Relaxed structures: Cmcm Y3Ge4(001) on Pmc21 InGaN2(100) [wurtzite (11-20)]

3 cells of Y3Ge4(001) on 2 of InGaN2(100), with [310] along [01-1]; the film is strained by +2.5% and −4.1% in the plane and +0.9% along its normal. The learned potential PET-MAD placed the film on the substrate, for up to three pairs of terminations. DFT then relaxed up to 6 Å on each side of the interface, with the rest of the substrate held and the rest of the film rigid, and the same atoms of each slab alone.

The interface (28 Ga, 24 Ge, 28 In, 56 N and 18 Y atoms), relaxed in r2SCAN+rVV10:
154
Lattice="5.4497 5.8485 0 -5.4497 5.8485 0 0 0 50.4" pbc="T T F"
N 1.891 2.066 7.042
N -0.834 3.784 7.038
N 1.891 7.915 7.042
N -0.834 9.632 7.038
Ga 0.09 2.215 7.365
Ga -2.634 3.635 7.365
Ga 2.816 3.635 7.365
Ga 0.09 8.063 7.365
In -0.02 4.876 8.676
In -2.745 6.823 8.677
In 2.705 6.823 8.677
In -0.02 10.724 8.676
N -0.578 1.088 8.782
N -3.301 4.763 8.783
N 2.149 4.763 8.783
N -0.578 6.936 8.782
N -0.767 3.783 10.402
N -3.494 7.915 10.405
N 1.956 7.915 10.405
N -0.767 9.631 10.402
Ga 0.01 2.002 10.455
Ga -2.714 3.847 10.455
Ga 2.736 3.847 10.455
Ga 0.01 7.85 10.455
N -0.553 1.078 12.09
N -3.278 4.771 12.09
In 0.001 4.837 12.09
N 2.172 4.771 12.09
In -2.724 6.86 12.09
N -0.553 6.926 12.09
In 2.726 6.86 12.09
In 0.001 10.685 12.09
Ga 0.007 1.987 13.761
N -0.774 3.763 13.761
Ga -2.717 3.862 13.761
Ga 2.732 3.862 13.761
Ga 0.007 7.835 13.761
N -3.499 7.934 13.761
N 1.951 7.934 13.761
N -0.774 9.612 13.761
N -0.553 1.078 15.431
N -3.278 4.771 15.431
In 0.001 4.837 15.431
N 2.172 4.771 15.431
In -2.724 6.86 15.431
N -0.553 6.926 15.431
In 2.726 6.86 15.431
In 0.001 10.685 15.431
Ga 0.007 1.987 17.102
N -0.774 3.763 17.102
Ga -2.717 3.862 17.102
Ga 2.732 3.862 17.102
Ga 0.007 7.835 17.102
N -3.499 7.934 17.102
N 1.951 7.934 17.102
N -0.774 9.612 17.102
N -0.553 1.078 18.772
N -3.278 4.771 18.772
In 0.001 4.837 18.772
N 2.172 4.771 18.772
In -2.724 6.86 18.772
N -0.553 6.926 18.772
In 2.726 6.86 18.772
In 0.001 10.685 18.772
Ga 0.007 1.987 20.443
N -0.774 3.763 20.443
Ga -2.717 3.862 20.443
Ga 2.732 3.862 20.443
Ga 0.007 7.835 20.443
N -3.499 7.934 20.443
N 1.951 7.934 20.443
N -0.774 9.612 20.443
N -0.553 1.078 22.113
N -3.278 4.771 22.113
In 0.001 4.837 22.113
N 2.172 4.771 22.113
In -2.724 6.86 22.113
N -0.553 6.926 22.113
In 2.726 6.86 22.113
In 0.001 10.685 22.113
Ga 0.007 1.987 23.784
N -0.774 3.763 23.784
Ga -2.717 3.862 23.784
Ga 2.732 3.862 23.784
Ga 0.007 7.835 23.784
N -3.499 7.934 23.784
N 1.951 7.934 23.784
N -0.774 9.612 23.784
N -0.561 1.086 25.436
N -3.277 4.77 25.436
N 2.165 4.775 25.434
In -2.726 6.856 25.449
N -0.557 6.906 25.431
In 0 4.815 25.472
In 2.724 6.859 25.459
In -0.001 10.702 25.453
N 1.915 2.095 27.11
Ga -2.705 3.865 27.082
Ga 2.726 3.865 27.076
Ga -0.025 7.83 27.087
N 1.93 7.948 27.13
N -0.781 9.61 27.097
Ga -0.034 1.938 27.15
N -0.765 3.745 27.173
N -0.608 0.95 28.726
N -3.158 4.764 28.735
N 2.08 4.797 28.666
In -2.786 6.914 28.773
In 2.632 6.933 28.841
N -0.591 7.03 28.76
In -0.102 4.887 28.858
In 0.012 10.484 28.873
Ge 2.634 4.24 30.43
Y -2.812 4.475 30.87
Y -0.555 8.061 30.854
Y -0.599 0.823 30.969
Ge -3.331 7.6 31.284
Ge 0.36 5.115 31.547
Ge 2.097 7.284 31.508
Ge 0.373 10.491 32.921
Ge 0.194 2.873 32.955
Y 2.634 4.667 33.467
Y -2.993 6.725 33.998
Y 2.541 8.621 34.02
Ge -0.738 4.899 34.113
Ge -0.599 8.513 34.146
Ge -0.595 0.792 34.208
Y 0.228 2.792 36.159
Ge -2.272 4.722 36.159
Y 0.228 6.691 36.159
Ge 3.178 6.672 36.159
Ge -2.272 8.621 36.159
Y 0.228 10.59 36.159
Ge -0.599 0.848 38.19
Ge -0.599 4.747 38.19
Ge -0.598 8.646 38.19
Y 2.563 4.739 38.358
Y -2.886 6.689 38.358
Y 2.563 8.638 38.358
Ge 0.758 2.791 39.776
Ge 0.758 6.69 39.776
Ge 0.758 10.589 39.776
Y -1.066 4.739 41.13
Y 4.384 6.689 41.13
Y -1.066 8.638 41.13
Ge 2.089 4.74 41.307
Ge -3.361 6.689 41.307
Ge 2.089 8.639 41.307
Y 1.277 2.79 43.306
Y -4.173 4.74 43.306
Y 1.277 6.689 43.306
Ge -1.861 2.792 43.388
Ge 3.588 4.741 43.388
Ge -1.861 6.691 43.388

The strained slab of Cmcm Y3Ge4(001) alone (24 Ge and 18 Y atoms), relaxed in r2SCAN+rVV10:
42
Lattice="5.4497 5.8485 0 -5.4497 5.8485 0 0 0 25.92" pbc="T T F"
Ge 2.43 4.704 6.641
Ge -3.019 6.654 6.642
Ge 2.431 8.603 6.641
Y -0.878 4.704 7.222
Y 4.572 6.653 7.222
Y -0.878 8.603 7.223
Ge 1.331 2.754 7.759
Ge -4.117 4.704 7.757
Ge 1.332 6.654 7.757
Y 2.494 4.705 9.813
Y -2.956 6.654 9.813
Y 2.494 8.604 9.813
Ge -0.704 0.813 10.105
Ge -0.703 4.712 10.105
Ge -0.703 8.611 10.105
Y 0.182 2.765 12.04
Ge -2.318 4.695 12.04
Ge 3.132 6.644 12.04
Y 0.182 6.664 12.04
Ge -2.318 8.594 12.04
Y 0.182 10.563 12.04
Ge -0.644 0.821 14.071
Ge -0.644 4.72 14.071
Ge -0.644 8.619 14.071
Y 2.518 4.712 14.24
Y -2.932 6.662 14.24
Y 2.518 8.611 14.24
Ge 0.712 2.764 15.657
Ge 0.712 6.663 15.657
Ge 0.712 10.562 15.657
Y -1.111 4.712 17.011
Y 4.338 6.662 17.011
Y -1.111 8.611 17.011
Ge 2.043 4.713 17.188
Ge -3.406 6.662 17.188
Ge 2.043 8.612 17.188
Y 1.232 2.763 19.187
Y -4.218 4.712 19.187
Y 1.231 6.662 19.187
Ge -1.907 2.764 19.269
Ge 3.543 4.714 19.269
Ge -1.907 6.663 19.269

The interface (28 Ga, 24 Ge, 28 In, 56 N and 18 Y atoms), relaxed in r2SCAN+rVV10:
154
Lattice="5.4497 5.8485 0 -5.4497 5.8485 0 0 0 50.4" pbc="T T F"
N -0.834 3.784 6.849
N -0.834 9.632 6.849
N 1.891 2.066 6.853
N 1.891 7.915 6.853
Ga 0.09 2.215 7.177
Ga -2.634 3.635 7.176
Ga 2.816 3.635 7.176
Ga 0.09 8.063 7.177
In -0.02 4.876 8.487
In -2.745 6.823 8.488
In 2.705 6.823 8.488
In -0.02 10.724 8.487
N -0.578 1.088 8.594
N -3.301 4.763 8.594
N 2.149 4.763 8.594
N -0.578 6.936 8.594
N -0.767 3.783 10.213
N -3.494 7.915 10.216
N 1.956 7.915 10.216
N -0.767 9.631 10.213
Ga 0.01 2.002 10.267
Ga -2.714 3.847 10.266
Ga 2.736 3.847 10.266
Ga 0.01 7.85 10.267
N -0.553 1.078 11.901
N -3.278 4.771 11.901
In 0.001 4.837 11.901
N 2.172 4.771 11.901
In -2.724 6.86 11.901
N -0.553 6.926 11.901
In 2.726 6.86 11.901
In 0.001 10.685 11.901
Ga 0.007 1.987 13.572
N -0.774 3.763 13.572
Ga -2.717 3.862 13.572
Ga 2.732 3.862 13.572
Ga 0.007 7.835 13.572
N -3.499 7.934 13.572
N 1.951 7.934 13.572
N -0.774 9.612 13.572
N -0.553 1.078 15.242
N -3.278 4.771 15.242
In 0.001 4.837 15.242
N 2.172 4.771 15.242
In -2.724 6.86 15.242
N -0.553 6.926 15.242
In 2.726 6.86 15.242
In 0.001 10.685 15.242
Ga 0.007 1.987 16.913
N -0.774 3.763 16.913
Ga -2.717 3.862 16.913
Ga 2.732 3.862 16.913
Ga 0.007 7.835 16.913
N -3.499 7.934 16.913
N 1.951 7.934 16.913
N -0.774 9.612 16.913
N -0.553 1.078 18.583
N -3.278 4.771 18.583
In 0.001 4.837 18.583
N 2.172 4.771 18.583
In -2.724 6.86 18.583
N -0.553 6.926 18.583
In 2.726 6.86 18.583
In 0.001 10.685 18.583
Ga 0.007 1.987 20.254
N -0.774 3.763 20.254
Ga -2.717 3.862 20.254
Ga 2.732 3.862 20.254
Ga 0.007 7.835 20.254
N -3.499 7.934 20.254
N 1.951 7.934 20.254
N -0.774 9.612 20.254
N -0.553 1.078 21.925
N -3.278 4.771 21.925
In 0.001 4.837 21.925
N 2.172 4.771 21.925
In -2.724 6.86 21.925
N -0.553 6.926 21.925
In 2.726 6.86 21.925
In 0.001 10.685 21.925
Ga 0.007 1.987 23.595
N -0.774 3.763 23.595
Ga -2.717 3.862 23.595
Ga 2.732 3.862 23.595
Ga 0.007 7.835 23.595
N -3.499 7.934 23.595
N 1.951 7.934 23.595
N -0.774 9.612 23.595
N -0.552 1.052 25.207
N -0.577 6.915 25.206
N 2.169 4.747 25.29
N -3.288 4.787 25.257
In -0.002 4.84 25.265
In 2.732 6.837 25.262
In -2.743 6.883 25.308
In -0.01 10.668 25.283
Ga 0.017 1.953 26.84
Ga 0.003 7.812 26.828
N -0.8 3.722 26.912
Ga -2.76 3.878 26.921
N 1.933 7.948 26.882
Ga 2.692 3.87 27.016
N -3.489 7.911 27.044
N -0.814 9.574 26.957
N -0.55 6.742 28.343
N -0.613 1.038 28.393
N -3.331 4.63 28.641
In -0.007 4.678 28.606
N 2.184 4.837 28.689
In 2.694 7.065 28.663
In -0.129 10.611 28.657
In -2.63 6.783 28.815
Ge 0 7.543 30.017
Y 0.395 1.658 30.22
Y 1.881 9.602 30.726
Y 1.922 5.312 30.928
Ge -0.722 3.986 31.215
Ge 4.763 5.261 31.379
Ge 1.033 3.477 33.04
Ge -4.37 5.633 33.063
Ge 1.065 7.539 33.119
Y -1.486 1.69 33.23
Y -1.401 5.771 33.179
Y -1.42 9.332 33.336
Ge -0.593 3.706 35.127
Ge 4.879 5.545 35.158
Ge -0.572 7.491 35.281
Y 1.733 5.579 35.356
Y -3.816 7.528 35.424
Y 1.736 9.479 35.375
Ge -1.884 5.573 36.76
Ge 3.566 7.522 36.76
Ge -1.884 9.472 36.76
Y -0.05 3.642 38.145
Y -0.05 7.541 38.145
Y -0.05 11.44 38.145
Ge -3.205 3.63 38.314
Ge 2.244 5.58 38.314
Ge -3.205 7.529 38.314
Y 3.072 3.634 40.296
Y -2.378 5.583 40.296
Y 3.072 7.533 40.296
Ge 0.529 1.688 40.375
Ge 0.529 5.587 40.375
Ge 0.529 9.486 40.375
Ge -3.236 3.635 42.339
Ge 2.214 5.584 42.339
Ge -3.235 7.534 42.339
Y -0.132 3.636 42.561
Y -0.132 7.535 42.561
Y -0.132 11.434 42.561
Ge 3.008 3.635 43.662
Ge -2.442 5.584 43.662
Ge 3.008 7.534 43.662

The strained slab of Cmcm Y3Ge4(001) alone (24 Ge and 18 Y atoms), relaxed in r2SCAN+rVV10:
42
Lattice="5.4497 5.8485 0 -5.4497 5.8485 0 0 0 25.6" pbc="T T F"
Ge -0.641 3.636 6.533
Y 1.581 5.586 6.53
Ge 4.809 5.585 6.533
Y -3.868 7.535 6.53
Ge -0.641 7.535 6.533
Y 1.581 9.485 6.53
Y -1.511 1.686 8.608
Ge 0.953 3.636 8.557
Ge -4.497 5.585 8.557
Y -1.511 5.585 8.608
Ge 0.953 7.535 8.557
Y -1.511 9.484 8.608
Ge -0.776 3.635 10.657
Ge 4.673 5.584 10.657
Ge -0.776 7.534 10.657
Y 1.532 1.686 10.811
Y 1.532 5.585 10.811
Y 1.532 9.484 10.811
Ge -2.036 5.58 12.186
Ge 3.414 7.53 12.186
Ge -2.036 9.479 12.186
Y -0.202 3.649 13.571
Y -0.202 7.548 13.571
Y -0.202 11.447 13.571
Ge -3.357 3.638 13.74
Ge 2.092 5.587 13.74
Ge -3.357 7.537 13.74
Y 2.92 3.641 15.722
Y -2.53 5.591 15.722
Y 2.92 7.54 15.722
Ge 0.377 1.695 15.801
Ge 0.377 5.594 15.801
Ge 0.377 9.493 15.801
Ge -3.388 3.642 17.765
Ge 2.062 5.592 17.765
Ge -3.388 7.541 17.765
Y -0.284 3.643 17.987
Y 5.166 5.593 17.987
Y -0.284 7.542 17.987
Ge 2.855 3.642 19.087
Ge -2.594 5.592 19.087
Ge 2.855 7.541 19.087

The interface (28 Ga, 24 Ge, 28 In, 56 N and 18 Y atoms), relaxed in r2SCAN+rVV10:
154
Lattice="5.4497 5.8485 0 -5.4497 5.8485 0 0 0 50.4" pbc="T T F"
N 1.891 2.066 7.038
N -0.834 3.784 7.034
N 1.891 7.915 7.038
N -0.834 9.632 7.034
Ga 0.09 2.215 7.361
Ga -2.634 3.635 7.36
Ga 2.816 3.635 7.36
Ga 0.09 8.063 7.361
In -0.02 4.876 8.671
In -2.745 6.823 8.673
In 2.705 6.823 8.673
In -0.02 10.724 8.671
N -0.578 1.088 8.778
N -3.301 4.763 8.778
N 2.149 4.763 8.778
N -0.578 6.936 8.778
N -0.767 3.783 10.398
N -3.494 7.915 10.4
N 1.956 7.915 10.4
N -0.767 9.631 10.398
Ga 0.01 2.002 10.451
Ga -2.714 3.847 10.45
Ga 2.736 3.847 10.45
Ga 0.01 7.85 10.451
N -0.553 1.078 12.085
N -3.278 4.771 12.085
In 0.001 4.837 12.085
N 2.172 4.771 12.085
In -2.724 6.86 12.085
N -0.553 6.926 12.085
In 2.726 6.86 12.085
In 0.001 10.685 12.085
Ga 0.007 1.987 13.756
N -0.774 3.763 13.756
Ga -2.717 3.862 13.756
Ga 2.732 3.862 13.756
Ga 0.007 7.835 13.756
N -3.499 7.934 13.756
N 1.951 7.934 13.756
N -0.774 9.612 13.756
N -0.553 1.078 15.427
N -3.278 4.771 15.427
In 0.001 4.837 15.427
N 2.172 4.771 15.427
In -2.724 6.86 15.427
N -0.553 6.926 15.427
In 2.726 6.86 15.427
In 0.001 10.685 15.427
Ga 0.007 1.987 17.097
N -0.774 3.763 17.097
Ga -2.717 3.862 17.097
Ga 2.732 3.862 17.097
Ga 0.007 7.835 17.097
N -3.499 7.934 17.097
N 1.951 7.934 17.097
N -0.774 9.612 17.097
N -0.553 1.078 18.768
N -3.278 4.771 18.768
In 0.001 4.837 18.768
N 2.172 4.771 18.768
In -2.724 6.86 18.768
N -0.553 6.926 18.768
In 2.726 6.86 18.768
In 0.001 10.685 18.768
Ga 0.007 1.987 20.438
N -0.774 3.763 20.438
Ga -2.717 3.862 20.438
Ga 2.732 3.862 20.438
Ga 0.007 7.835 20.438
N -3.499 7.934 20.438
N 1.951 7.934 20.438
N -0.774 9.612 20.438
N -0.553 1.078 22.109
N -3.278 4.771 22.109
In 0.001 4.837 22.109
N 2.172 4.771 22.109
In -2.724 6.86 22.109
N -0.553 6.926 22.109
In 2.726 6.86 22.109
In 0.001 10.685 22.109
Ga 0.007 1.987 23.779
N -0.774 3.763 23.779
Ga -2.717 3.862 23.779
Ga 2.732 3.862 23.779
Ga 0.007 7.835 23.779
N -3.499 7.934 23.779
N 1.951 7.934 23.779
N -0.774 9.612 23.779
N -0.563 1.054 25.391
N -3.295 4.779 25.426
In 0.008 4.855 25.447
In 2.717 6.835 25.442
N -0.569 6.929 25.423
N 2.176 4.747 25.468
In -2.733 6.87 25.479
In -0.013 10.666 25.463
Ga 0.018 1.999 26.982
N -0.784 3.761 27.088
Ga -2.73 3.85 27.062
Ga -0.024 7.814 27.082
N 1.921 7.925 27.087
Ga 2.692 3.865 27.191
N -3.493 7.912 27.187
N -0.803 9.595 27.159
N -0.601 1.055 28.556
N -3.261 4.65 28.747
N -0.621 6.844 28.678
N 2.155 4.8 28.849
In 2.668 6.929 28.82
In -0.029 10.654 28.804
In -0.101 4.661 28.909
In -2.794 6.85 28.997
Ge 0.176 2.036 30.01
Ge 0.213 7.363 30.348
Y -3.067 3.711 30.737
Y 2.153 4.902 31.112
Ge -0.212 10.938 31.401
Ge -0.783 5.39 31.737
Ge 4.146 7.222 32.089
Ge -1.278 8.813 32.068
Y -3.514 7.007 32.204
Y -0.514 3.303 34.098
Ge 2.439 3.294 34.161
Ge 2.551 7.008 34.181
Y -0.423 7.061 34.232
Ge -2.963 5.057 34.26
Y -0.468 10.971 34.252
Ge -1.334 5.138 36.236
Ge 4.115 7.087 36.236
Ge -1.334 9.037 36.236
Y 1.828 5.13 36.404
Y -3.622 7.08 36.404
Y 1.828 9.029 36.404
Ge -0.003 3.192 37.787
Ge -0.003 7.091 37.787
Ge -0.003 10.991 37.787
Y -1.834 5.14 39.178
Y 3.615 7.089 39.178
Y -1.834 9.039 39.178
Ge 1.314 5.139 39.308
Ge -4.136 7.089 39.308
Ge 1.314 9.038 39.308
Ge -2.437 3.191 41.397
Y 0.542 3.189 41.365
Ge 3.013 5.141 41.397
Ge -2.437 7.09 41.397
Y 0.542 7.088 41.365
Y 0.542 10.987 41.365
Ge 1.404 5.137 43.44
Ge -4.045 7.086 43.44
Ge 1.404 9.036 43.44
Y -1.841 5.14 43.455
Y 3.609 7.09 43.455
Y -1.841 9.039 43.455

The strained slab of Cmcm Y3Ge4(001) alone (24 Ge and 18 Y atoms), relaxed in r2SCAN+rVV10:
42
Lattice="5.4497 5.8485 0 -5.4497 5.8485 0 0 0 25.6" pbc="T T F"
Ge -0.262 3.17 6.54
Ge -0.26 7.068 6.541
Ge -0.26 10.968 6.541
Ge -1.255 5.12 7.72
Y 1.877 5.119 7.682
Y -3.573 7.069 7.682
Ge 4.194 7.069 7.719
Ge -1.256 9.019 7.718
Y 1.877 9.018 7.682
Ge 2.535 3.166 9.825
Ge -2.915 5.115 9.825
Ge 2.535 7.065 9.825
Y -0.413 3.17 9.883
Y -0.413 7.07 9.883
Y -0.413 10.968 9.883
Ge -1.309 5.123 11.862
Ge 4.141 7.072 11.862
Ge -1.309 9.022 11.862
Y 1.853 5.115 12.03
Y -3.596 7.064 12.03
Y 1.853 9.014 12.03
Ge 0.023 3.177 13.414
Ge 0.023 7.076 13.414
Ge 0.023 10.975 13.414
Y -1.809 5.124 14.805
Y 3.641 7.074 14.805
Y -1.809 9.023 14.805
Ge 1.339 5.124 14.935
Ge -4.11 7.073 14.935
Ge 1.339 9.023 14.935
Ge -2.412 3.176 17.023
Y 0.567 3.174 16.992
Ge 3.038 5.125 17.023
Ge -2.412 7.075 17.023
Y 0.567 7.073 16.992
Y 0.567 10.972 16.992
Y -1.815 5.125 19.082
Ge 1.43 5.122 19.067
Ge -4.02 7.071 19.067
Y 3.635 7.074 19.082
Y -1.815 9.024 19.082
Ge 1.43 9.021 19.067
